Relaxed surfaces of OSi3Ge (P3)

Miller indices refer to the conventional cell with roughly a = 6.8 Å, c = 20.6 Å. A slab's termination, or an adsorbate's site, needn't be the most stable one. Unless it was free, the lattice is the bulk crystal's, which may come from another functional.

A (0001) slab (9 Ge, 9 O and 27 Si atoms), relaxed in r2SCAN with the first 21 atoms held:
45
Lattice="6.8053 0 0 -3.4026 5.8935 0 0 0 32.2238" pbc="T T F"
Si 0.645 2.345 13.142
Si -1.694 4.162 13.142
Si 1.049 5.28 13.142
O -0.942 2.712 13.201
O 1.525 3.722 13.201
O -0.583 5.354 13.201
O 5.043 0.003 14.519
O 0.884 1.525 14.519
O 4.281 4.366 14.519
O 2.821 0.539 15.846
O 4.928 2.173 15.846
O 2.459 3.181 15.846
Si 4.453 0.615 15.899
Si 1.708 1.73 15.899
Si 4.047 3.549 15.899
Si 1.093 1.899 18.154
Si -2.304 3.997 18.154
Si 1.211 5.891 18.154
Si 0 3.929 18.807
Si 3.403 1.965 18.924
Si 0 0 18.997
Ge 4.493 0.052 7.032
Ge 1.201 1.976 7.032
Ge 4.514 3.865 7.032
Si 0 0 7.585
Si 0 3.929 7.676
Si 3.403 1.965 7.949
Si 0 0 9.992
Si 0 3.929 10.088
Si 3.403 1.965 10.346
Si 4.622 0.001 10.888
Si 1.092 1.89 10.888
Si 4.493 4.002 10.888
Si 0 3.929 21.206
Si 0 0 21.338
Si 3.403 1.965 21.283
Si -1.132 1.98 22.008
Si 2.254 3.923 22.008
Si -1.122 5.884 22.008
Ge -1.133 1.972 24.433
Ge 2.261 3.927 24.433
Ge -1.128 5.889 24.433
Ge 4.542 0.005 25.209
Ge 1.136 1.958 25.209
Ge 4.53 3.931 25.209

A (01-11) slab (18 Ge, 18 O and 54 Si atoms), relaxed in r2SCAN with the first 33 atoms held:
90
Lattice="6.8053 0 0 -3.4026 21.5926 0 0 0 24.6909" pbc="T T F"
Ge -2.272 14.866 10.201
O 4.286 1.207 10.433
Si 3.403 5.93 10.678
Si 1.051 2.783 10.932
Si 1.211 5.121 10.911
Ge 4.53 12.508 10.862
O 6.223 2.752 11.02
Ge 2.258 11.686 11.085
Si 1.099 19.206 11.067
Si 3.403 18.556 11.18
Si 2.255 9.377 11.746
Si 3.403 16.234 11.839
O 1.64 1.622 11.897
Si 0 8.589 11.966
Ge 1.149 15.396 12.071
Si 0 6.284 12.62
Si 4.501 5.637 12.732
Ge 1.144 13.042 12.746
O 6.222 0.502 12.779
Si 1.049 0.466 12.867
Si -2.191 19.722 12.887
Ge -1.128 12.221 12.969
Si 0 18.908 13.122
O 4.281 2.04 13.37
Si -1.131 9.909 13.619
Si 4.047 3.591 13.779
Si 3.403 9.197 13.835
Si 0 16.651 13.763
Si 5.111 0.771 13.942
Ge -2.28 15.931 13.956
O 2.459 3.639 14.147
O 1.525 0.947 14.349
Si 3.403 6.933 14.478
Si 3.228 5.62 7.124
Ge 4.408 12.24 7.093
Si 1.098 17.498 7.134
O -0.512 20.328 7.051
Si 0.948 19.748 7.518
O 1.013 0.476 7.552
Si 1.413 4.255 7.571
Ge 2.758 10.432 7.642
Si 3.254 16.923 7.858
Ge 0.943 14.239 7.97
Si 0.716 1.995 8.087
Si 2.316 7.905 8.056
Si 3.355 14.618 8.107
Si 0.009 7.661 8.226
Si -1.671 20.72 8.161
O 5.934 2.006 8.469
O 1.52 20.871 8.571
Si -0.116 5.44 8.882
Ge 1.138 11.898 8.871
Si 4.426 4.658 9.036
Si -2.286 18.545 9.026
Ge -1.226 11.186 9.106
Si 0.02 17.83 9.363
O 1.552 2.258 9.463
O -0.921 21.179 9.541
Si 5.125 2.485 9.825
Si -1.126 8.89 9.868
Si 0.053 15.488 9.906
Si 0.659 21.252 9.96
Si 3.448 8.182 10.115
Ge 4.626 13.623 14.641
Si 1.129 20.2 14.715
Si 1.026 6.276 14.764
Ge 2.392 12.717 14.907
Si 3.466 19.468 15.081
O 4.8 4.08 15.231
O 5.863 1.274 15.294
Si 1.614 4.089 15.493
Si 0.157 9.889 15.634
Si 2.43 10.428 15.571
Si 0.643 1.222 15.707
Si 3.548 17.162 15.749
Ge 1.224 16.425 15.842
O 0.911 2.779 16.138
Si 4.03 5.214 16.133
Ge 0.892 14.067 16.226
Si -0.591 19.801 16.291
Si 0.37 7.746 16.502
O 2.678 4.523 16.673
Si 4.927 7.581 16.673
Si -1.452 11.098 16.843
Si -0.561 17.566 16.903
Si -2.558 20.801 16.945
Ge -1.355 13.596 17.014
O 4.717 6.032 17.34
Si 3.714 9.584 17.402
Ge -2.309 16.203 17.878

A (01-11) slab (18 Ge, 18 O and 54 Si atoms), relaxed in r2SCAN with the first 33 atoms held:
90
Lattice="6.8053 0 0 -3.4026 21.5926 0 0 0 24.6909" pbc="T T F"
Ge -2.272 14.866 10.201
O 4.286 1.207 10.433
Si 3.403 5.93 10.678
Si 1.051 2.783 10.932
Si 1.211 5.121 10.911
Ge 4.53 12.508 10.862
O 6.223 2.752 11.02
Ge 2.258 11.686 11.085
Si 1.099 19.206 11.067
Si 3.403 18.556 11.18
Si 2.255 9.377 11.746
Si 3.403 16.234 11.839
O 1.64 1.622 11.897
Si 0 8.589 11.966
Ge 1.149 15.396 12.071
Si 0 6.284 12.62
Si 4.501 5.637 12.732
Ge 1.144 13.042 12.746
O 6.222 0.502 12.779
Si 1.049 0.466 12.867
Si -2.191 19.722 12.887
Ge -1.128 12.221 12.969
Si 0 18.908 13.122
O 4.281 2.04 13.37
Si -1.131 9.909 13.619
Si 4.047 3.591 13.779
Si 3.403 9.197 13.835
Si 0 16.651 13.763
Si 5.111 0.771 13.942
Ge -2.28 15.931 13.956
O 2.459 3.639 14.147
O 1.525 0.947 14.349
Si 3.403 6.933 14.478
Si 3.234 5.614 7.115
Ge 4.435 12.259 7.069
Si 1.093 17.498 7.124
O -0.512 20.328 7.051
Si 0.947 19.745 7.52
O 1.013 0.475 7.551
Si 1.417 4.253 7.569
Ge 2.768 10.473 7.634
Si 3.246 16.925 7.862
Si 2.356 7.94 8.023
Ge 0.945 14.25 7.962
Si 0.716 1.993 8.088
Si 3.361 14.619 8.102
Si -1.671 20.719 8.161
Si 0.071 7.66 8.318
O 5.935 2.009 8.468
O 1.52 20.873 8.569
Si -0.12 5.426 8.882
Ge 1.137 11.914 8.872
Si 4.42 4.652 9.037
Si -2.286 18.544 9.027
Ge -1.22 11.2 9.101
Si 0.022 17.831 9.362
O 1.553 2.262 9.461
O -0.921 21.182 9.54
Si 5.125 2.483 9.826
Si -1.139 8.911 9.875
Si 0.055 15.488 9.906
Si 0.659 21.251 9.96
Si 3.44 8.178 10.111
Ge 4.627 13.623 14.643
Si 1.125 20.201 14.714
Si 1.025 6.273 14.765
Ge 2.39 12.722 14.907
Si 3.467 19.475 15.085
O 4.799 4.082 15.23
O 5.862 1.277 15.292
Si 1.613 4.085 15.493
Si 0.158 9.886 15.634
Si 2.428 10.432 15.566
Si 0.642 1.215 15.709
Si 3.551 17.168 15.749
Ge 1.222 16.435 15.843
O 0.912 2.774 16.138
Si 4.027 5.213 16.134
Ge 0.888 14.075 16.222
Si -0.597 19.81 16.292
Si 0.373 7.744 16.503
O 2.676 4.523 16.673
Si 4.93 7.581 16.672
Si -1.448 11.1 16.841
Si -0.563 17.578 16.902
Ge -1.355 13.596 17.017
Si -2.569 20.802 16.959
O 4.714 6.033 17.339
Si 3.718 9.587 17.392
Ge -2.309 16.216 17.883

A (10-10) slab (18 Ge, 18 O and 54 Si atoms), relaxed in r2SCAN with the first 41 atoms held:
90
Lattice="6.8053 0 0 0 20.7727 0 0 0 25.7007" pbc="T T F"
O 4.928 1.341 10.681
Si 3.403 4.42 10.89
Si 3.403 6.774 10.89
Si 5.675 7.517 10.876
Ge 5.678 9.918 10.881
Ge 1.144 10.77 10.891
Ge 1.149 13.218 10.885
Si 3.403 14.088 10.89
Si 3.403 16.502 10.89
Si 1.093 3.65 10.955
Si 1.099 17.158 10.958
Si 1.708 1.395 11.124
O 0.884 0.015 11.329
Si 4.453 1.395 12.24
O 2.821 1.341 12.315
Ge 4.533 10.77 12.844
Ge 4.525 13.218 12.844
O 5.043 0.015 12.851
Si 4.614 3.65 12.857
Si 0 4.492 12.854
Si 0 6.822 12.854
Si 2.279 7.517 12.864
Ge 2.272 9.918 12.864
Si 0 13.964 12.854
Si 0 16.31 12.854
Si 4.614 17.158 12.85
O 2.82 19.469 13.394
Si 4.451 19.41 13.468
O 0.879 0.015 14.382
Si 1.709 19.41 14.586
Si 1.098 3.65 14.751
Si 3.403 4.302 14.819
Si 3.403 6.699 14.819
Si 5.657 7.517 14.823
Ge 5.661 9.918 14.817
Ge 1.128 10.77 14.827
Ge 1.131 13.218 14.834
Si 3.403 14.013 14.819
Si 3.403 16.382 14.819
Si 1.092 17.158 14.754
O 4.928 19.469 15.026
Si 0.964 16.753 6.623
Ge 0.789 13.158 6.751
Si 3.516 5.642 7.406
Ge 4.977 7.486 7.424
Si 2.994 13.883 7.413
Si 3.045 16.105 7.39
O 6.2 19.454 7.421
Si 0.838 18.737 7.674
Ge 0.43 10.948 7.763
O 4.349 0.157 8.388
Si 5.073 19.485 8.626
Ge 2.346 9.719 8.743
Si 4.351 3.805 8.782
Ge 4.763 10.714 8.77
Si 0.003 6.748 8.883
Si 2.366 7.25 8.85
Si 0.005 14.021 8.896
Si 6.77 16.41 8.909
Si 4.461 17.194 8.865
Ge 4.561 13.155 8.998
O 1.473 19.474 8.994
Si 4.046 1.474 9.304
Si 6.48 4.522 9.363
O 2.466 1.325 9.674
O 5.862 19.523 10.06
Si 0.641 19.435 10.451
Si 0.677 1.355 15.308
O 5.897 1.367 15.697
O 2.489 19.543 16.018
Si 6.202 14.068 16.196
Si 6.308 16.339 16.218
Ge 4.096 10.945 16.375
Si 4.064 19.439 16.425
O 1.549 1.262 16.681
Si 6.713 4.529 16.658
Si 4.45 3.635 16.839
Si 2.296 7.371 16.798
Si 6.616 6.83 16.851
Si 4.314 17.157 16.894
Ge 2.06 9.873 17.118
Ge 4.142 13.29 17.116
Si 5.21 1.381 17.193
O 4.44 20.731 17.331
Si 3.323 5.359 18.128
Si 1.564 3.868 18.201
Si 1.224 1.445 18.31
O 6.364 1.463 18.333
Si 4.523 7.363 18.405
O 2.066 0.712 19.346

A (10-10) slab (18 Ge, 18 O and 54 Si atoms), relaxed in r2SCAN with the first 41 atoms held:
90
Lattice="6.8053 0 0 0 20.7727 0 0 0 25.7007" pbc="T T F"
O 4.928 1.341 10.681
Si 3.403 4.42 10.89
Si 3.403 6.774 10.89
Si 5.675 7.517 10.876
Ge 5.678 9.918 10.881
Ge 1.144 10.77 10.891
Ge 1.149 13.218 10.885
Si 3.403 14.088 10.89
Si 3.403 16.502 10.89
Si 1.093 3.65 10.955
Si 1.099 17.158 10.958
Si 1.708 1.395 11.124
O 0.884 0.015 11.329
Si 4.453 1.395 12.24
O 2.821 1.341 12.315
Ge 4.533 10.77 12.844
Ge 4.525 13.218 12.844
O 5.043 0.015 12.851
Si 4.614 3.65 12.857
Si 0 4.492 12.854
Si 0 6.822 12.854
Si 2.279 7.517 12.864
Ge 2.272 9.918 12.864
Si 0 13.964 12.854
Si 0 16.31 12.854
Si 4.614 17.158 12.85
O 2.82 19.469 13.394
Si 4.451 19.41 13.468
O 0.879 0.015 14.382
Si 1.709 19.41 14.586
Si 1.098 3.65 14.751
Si 3.403 4.302 14.819
Si 3.403 6.699 14.819
Si 5.657 7.517 14.823
Ge 5.661 9.918 14.817
Ge 1.128 10.77 14.827
Ge 1.131 13.218 14.834
Si 3.403 14.013 14.819
Si 3.403 16.382 14.819
Si 1.092 17.158 14.754
O 4.928 19.469 15.026
Si 0.972 16.755 6.617
Ge 0.79 13.163 6.758
Si 3.512 5.635 7.412
Ge 4.971 7.479 7.431
Si 2.989 13.898 7.432
Si 3.058 16.117 7.383
O 6.201 19.452 7.425
Si 0.839 18.735 7.673
Ge 0.441 10.951 7.777
O 4.35 0.155 8.39
Si 5.075 19.486 8.629
Ge 2.353 9.713 8.747
Si 4.356 3.802 8.789
Ge 4.769 10.713 8.768
Si 6.803 6.744 8.892
Si 2.361 7.245 8.851
Si 0 14.027 8.896
Si 6.78 16.415 8.904
Si 4.469 17.196 8.871
Ge 4.563 13.155 9.002
O 1.475 19.474 8.992
Si 4.045 1.475 9.302
Si 6.495 4.505 9.341
O 2.467 1.318 9.676
O 5.864 19.52 10.065
Si 0.645 19.436 10.449
Si 0.68 1.362 15.308
O 5.9 1.369 15.701
O 2.498 19.529 16.028
Si 6.303 14.224 16.204
Ge 4.138 10.98 16.4
Si 4.061 19.513 16.441
Si 4.756 17.284 16.504
O 1.556 1.25 16.676
Si 6.728 4.554 16.658
Si 0.048 16.372 16.743
Si 4.462 3.679 16.843
Si 2.315 7.402 16.798
Si 6.63 6.855 16.851
Ge 2.076 9.914 17.124
Ge 4.245 13.361 17.061
Si 5.224 1.439 17.2
O 4.428 0.021 17.339
Si 3.335 5.389 18.142
Si 1.577 3.891 18.193
Si 1.246 1.471 18.304
O 6.382 1.495 18.334
Si 4.539 7.392 18.401
O 2.078 0.723 19.338

A (11-20) slab (36 Ge, 36 O and 108 Si atoms), relaxed in r2SCAN with the first 61 atoms held:
180
Lattice="11.7871 0 0 0 20.7727 0 0 0 27.4424" pbc="T T F"
O 0.539 1.341 11.465
O 11.247 19.469 11.464
Si 9.823 4.302 12.047
Si 1.965 4.42 12.047
Si 5.894 4.492 12.047
Si 9.823 6.699 12.047
Si 1.965 6.774 12.047
Si 5.894 6.822 12.047
Si 5.894 13.964 12.047
Si 9.823 14.013 12.047
Si 1.965 14.088 12.047
Si 5.894 16.31 12.047
Si 9.823 16.382 12.047
Si 1.965 16.502 12.047
Si 3.549 1.395 12.691
Si 8.239 19.41 12.692
O 4.366 0.015 12.926
O 7.419 0.015 12.931
Si 0.615 1.395 13.098
Si 3.997 3.65 13.145
Si 7.793 3.65 13.14
Si 3.994 17.158 13.139
Si 7.789 17.158 13.146
Si 11.173 19.41 13.096
Ge 0.01 10.77 13.178
Ge 3.921 10.77 13.175
Ge 7.856 10.77 13.191
Ge 0.011 13.218 13.169
Ge 3.913 13.218 13.178
Ge 7.863 13.218 13.196
Si 11.784 3.65 13.258
Si 0.004 17.158 13.258
O 2.173 1.341 13.573
O 9.615 19.469 13.572
O 0.003 0.015 13.687
Si 7.623 1.395 13.755
Si 4.162 19.41 13.756
Si 1.978 7.517 14.319
Si 5.884 7.517 14.326
Si 9.819 7.517 14.302
Ge 1.973 9.918 14.322
Ge 5.884 9.918 14.319
Ge 9.824 9.918 14.305
O 9.075 1.341 14.506
O 2.712 19.469 14.507
O 6.432 1.341 14.868
O 5.354 19.469 14.867
Si 3.929 4.302 15.45
Si 7.858 4.42 15.45
Si 0 4.492 15.45
Si 3.929 6.699 15.45
Si 0 6.822 15.45
Si 7.858 6.774 15.45
Si 0 13.964 15.45
Si 3.929 14.013 15.45
Si 7.858 14.088 15.45
Si 0 16.31 15.45
Si 3.929 16.382 15.45
Si 7.858 16.502 15.45
Si 9.443 1.395 16.094
Si 2.345 19.41 16.095
Si 3.891 18.425 6.915
Si 7.944 2.532 7.052
Ge 8.877 10.067 7.24
Ge 2.914 10.043 7.274
Ge 5.881 9.9 7.356
O 2.564 19.235 7.543
O 9.28 1.657 7.559
O 6.7 1.597 7.701
O 5.145 19.238 7.685
Si 9.754 7.985 8.046
Si 2.099 7.942 8.089
Si 5.91 7.718 8.188
Si 11.783 4.489 8.304
Si 0.01 16.332 8.622
Si 7.923 6.667 8.738
Si 0.021 6.87 8.676
Si 7.854 14.098 8.672
Si 7.976 4.329 8.835
Si 3.923 6.63 8.755
Si 3.872 16.417 8.767
Si 3.915 14.2 9.003
Si 3.893 4.329 9.085
Si 2.306 19.445 9.148
Si 9.562 1.449 9.165
Si 11.769 14.188 9.167
Si 7.876 16.268 9.178
Si 6.623 1.408 9.329
Si 5.241 19.404 9.312
O 1.555 0.105 9.374
O 10.267 20.757 9.386
Ge 1.999 10.641 9.611
Ge 9.761 10.645 9.607
O 5.964 0.001 9.734
Si 1.736 3.697 9.714
Ge 5.891 10.695 9.738
Ge 9.751 13.131 9.745
Ge 5.924 13.176 9.738
Si 9.947 17.18 9.741
Si 10.092 3.686 9.774
Ge 1.975 13.116 9.788
Si 1.841 17.208 9.777
O 8.126 1.332 9.95
Si 5.943 3.584 9.876
Si 5.849 17.199 9.856
O 3.741 19.555 9.927
Si 1.718 1.421 10.33
Si 10.06 19.445 10.331
Ge 11.769 9.911 10.848
Ge 3.916 9.94 10.918
Ge 7.863 9.919 10.927
Si 7.872 7.528 10.977
Si 11.774 7.532 10.957
Si 3.926 7.561 10.98
O 3.158 1.334 11.103
O 8.622 19.512 11.106
O 10.294 0.05 16.365
O 1.73 0.109 16.37
Si 6.487 1.471 16.492
Si 1.859 17.175 16.502
Si 5.411 19.401 16.481
Si 9.903 3.712 16.607
Si 1.934 3.762 16.649
Ge 5.901 13.212 16.635
Ge 9.797 13.156 16.622
Si 5.931 17.149 16.597
Si 9.854 17.192 16.603
Si 5.901 3.787 16.699
Ge 1.945 10.633 16.669
Ge 5.898 10.643 16.656
Ge 1.986 13.187 16.657
Ge 9.807 10.623 16.758
O 8.044 1.391 16.941
O 5.819 0.086 17.075
O 3.792 19.234 17.124
Si 9.997 19.478 17.255
Si 1.872 1.382 17.403
Si 3.971 7.12 17.76
Si 0.051 7.152 17.814
Si 7.888 7.171 17.762
Ge 3.924 9.717 17.822
Ge 0.047 9.768 18.006
Ge 7.785 9.756 17.997
O 8.545 19.729 17.959
O 3.312 1.089 18.105
Si 2.036 5.766 18.262
Si 5.978 5.821 18.299
Si 9.846 5.853 18.314
O 11.155 19.497 18.389
O 0.7 1.125 18.485
Si 1.711 16.993 18.843
Si 9.64 14.14 18.881
Si 5.701 14.442 18.887
Si 1.884 14.532 18.885
Si 9.605 16.542 18.936
Si 5.78 16.869 18.865
Si 3.809 18.423 18.892
Si 9.962 3.664 19.189
Si 6.084 3.726 19.316
Ge 3.759 13.152 19.276
Ge 7.544 13.055 19.478
Ge 0.012 13.168 19.489
Si 8.142 19.872 19.552
Si 3.658 0.737 19.673
O 7.663 0.71 19.737
O 4.075 19.871 19.654
Si 2.179 4.012 19.787
Si 7.962 2.332 20.016
Si 11.025 19.325 20.029
Si 0.765 1.113 20.137
Ge 3.844 10.85 20.063
Ge 6.818 10.797 20.17
Ge 0.84 10.902 20.175
Si 7.612 17.554 20.155
Si 11.559 17.052 20.308
Si 4.248 2.952 20.439
O 9.504 19.766 20.441
O 2.308 0.788 20.574
Si 0.121 3.31 20.587
O 0.053 20.554 20.707

A (11-20) slab (36 Ge, 36 O and 108 Si atoms), relaxed in r2SCAN with the first 61 atoms held:
180
Lattice="11.7871 0 0 0 20.7727 0 0 0 27.4424" pbc="T T F"
O 0.539 1.341 11.465
O 11.247 19.469 11.464
Si 9.823 4.302 12.047
Si 1.965 4.42 12.047
Si 5.894 4.492 12.047
Si 9.823 6.699 12.047
Si 1.965 6.774 12.047
Si 5.894 6.822 12.047
Si 5.894 13.964 12.047
Si 9.823 14.013 12.047
Si 1.965 14.088 12.047
Si 5.894 16.31 12.047
Si 9.823 16.382 12.047
Si 1.965 16.502 12.047
Si 3.549 1.395 12.691
Si 8.239 19.41 12.692
O 4.366 0.015 12.926
O 7.419 0.015 12.931
Si 0.615 1.395 13.098
Si 3.997 3.65 13.145
Si 7.793 3.65 13.14
Si 3.994 17.158 13.139
Si 7.789 17.158 13.146
Si 11.173 19.41 13.096
Ge 0.01 10.77 13.178
Ge 3.921 10.77 13.175
Ge 7.856 10.77 13.191
Ge 0.011 13.218 13.169
Ge 3.913 13.218 13.178
Ge 7.863 13.218 13.196
Si 11.784 3.65 13.258
Si 0.004 17.158 13.258
O 2.173 1.341 13.573
O 9.615 19.469 13.572
O 0.003 0.015 13.687
Si 7.623 1.395 13.755
Si 4.162 19.41 13.756
Si 1.978 7.517 14.319
Si 5.884 7.517 14.326
Si 9.819 7.517 14.302
Ge 1.973 9.918 14.322
Ge 5.884 9.918 14.319
Ge 9.824 9.918 14.305
O 9.075 1.341 14.506
O 2.712 19.469 14.507
O 6.432 1.341 14.868
O 5.354 19.469 14.867
Si 3.929 4.302 15.45
Si 7.858 4.42 15.45
Si 0 4.492 15.45
Si 3.929 6.699 15.45
Si 0 6.822 15.45
Si 7.858 6.774 15.45
Si 0 13.964 15.45
Si 3.929 14.013 15.45
Si 7.858 14.088 15.45
Si 0 16.31 15.45
Si 3.929 16.382 15.45
Si 7.858 16.502 15.45
Si 9.443 1.395 16.094
Si 2.345 19.41 16.095
Si 3.893 18.437 6.909
Si 7.943 2.523 7.054
Ge 8.883 10.065 7.248
Ge 5.871 9.909 7.346
Ge 2.91 10.039 7.277
O 2.564 19.24 7.544
O 9.278 1.649 7.56
O 6.699 1.597 7.709
O 5.145 19.245 7.688
Si 9.751 7.976 8.039
Si 2.096 7.937 8.078
Si 5.906 7.725 8.177
Si 11.781 4.494 8.32
Si 0.01 16.334 8.616
Si 3.923 6.628 8.748
Si 7.917 6.666 8.719
Si 0.018 6.872 8.677
Si 7.854 14.102 8.673
Si 7.966 4.334 8.83
Si 3.871 16.421 8.762
Si 3.915 14.206 9.014
Si 3.892 4.327 9.062
Si 2.305 19.446 9.149
Si 9.561 1.445 9.167
Si 11.769 14.19 9.167
Si 7.875 16.272 9.173
Si 6.621 1.408 9.339
Si 5.239 19.406 9.316
O 1.554 0.106 9.375
O 10.267 20.755 9.386
Ge 2 10.64 9.612
Ge 9.765 10.653 9.602
O 5.963 0.001 9.743
Si 1.738 3.696 9.713
Ge 5.893 10.694 9.731
Ge 9.75 13.134 9.748
Ge 5.925 13.175 9.739
Si 9.947 17.179 9.74
Si 10.083 3.683 9.773
Ge 1.974 13.115 9.787
Si 1.84 17.21 9.776
Si 5.939 3.583 9.882
Si 5.847 17.201 9.856
O 3.739 19.557 9.929
O 8.126 1.329 9.954
Si 1.718 1.421 10.33
Si 10.06 19.443 10.331
Ge 11.768 9.913 10.847
Ge 3.919 9.939 10.916
Ge 7.867 9.92 10.923
Si 7.873 7.526 10.968
Si 11.774 7.534 10.958
Si 3.927 7.558 10.975
O 3.158 1.334 11.103
O 8.622 19.511 11.106
O 1.728 0.107 16.373
O 10.301 0.052 16.362
Si 6.488 1.472 16.492
Si 1.858 17.176 16.504
Si 5.41 19.403 16.481
Si 9.902 3.715 16.607
Ge 5.899 13.209 16.635
Ge 9.798 13.152 16.62
Si 5.932 17.151 16.595
Si 9.856 17.198 16.598
Si 1.935 3.761 16.65
Si 5.901 3.787 16.7
Ge 1.947 10.63 16.671
Ge 5.9 10.641 16.661
Ge 1.984 13.186 16.661
Ge 9.81 10.619 16.755
O 8.045 1.387 16.941
O 5.822 0.085 17.077
O 3.793 19.234 17.125
Si 10.008 19.483 17.253
Si 1.873 1.383 17.403
Si 0.05 7.147 17.812
Si 3.972 7.119 17.761
Si 7.89 7.167 17.764
Ge 3.925 9.716 17.832
Ge 0.048 9.759 18.007
Ge 7.792 9.754 18.002
O 8.557 19.741 17.96
O 3.313 1.084 18.103
Si 2.037 5.765 18.263
Si 5.978 5.818 18.301
Si 9.844 5.843 18.312
O 11.159 19.5 18.391
O 0.7 1.128 18.486
Si 1.709 16.989 18.846
Si 9.656 14.12 18.88
Si 5.711 14.41 18.89
Si 1.893 14.524 18.888
Si 9.652 16.527 18.933
Si 5.739 16.837 18.858
Si 3.797 18.428 18.893
Si 9.964 3.659 19.199
Si 6.085 3.724 19.318
Ge 3.761 13.139 19.296
Ge 7.566 13.043 19.498
Ge 0.026 13.147 19.48
Si 8.161 19.898 19.549
Si 3.659 0.739 19.673
O 7.676 0.718 19.749
O 4.085 19.871 19.654
Si 2.177 4.009 19.786
Si 7.966 2.349 20.036
Si 7.622 17.568 20.019
Si 11.035 19.321 20.031
Si 0.766 1.117 20.137
Ge 3.828 10.837 20.082
Ge 6.827 10.791 20.169
Ge 0.848 10.893 20.169
Si 11.578 17.055 20.338
Si 4.246 2.953 20.438
O 9.507 19.746 20.449
O 2.306 0.777 20.569
Si 0.121 3.31 20.598
O 0.043 20.564 20.708
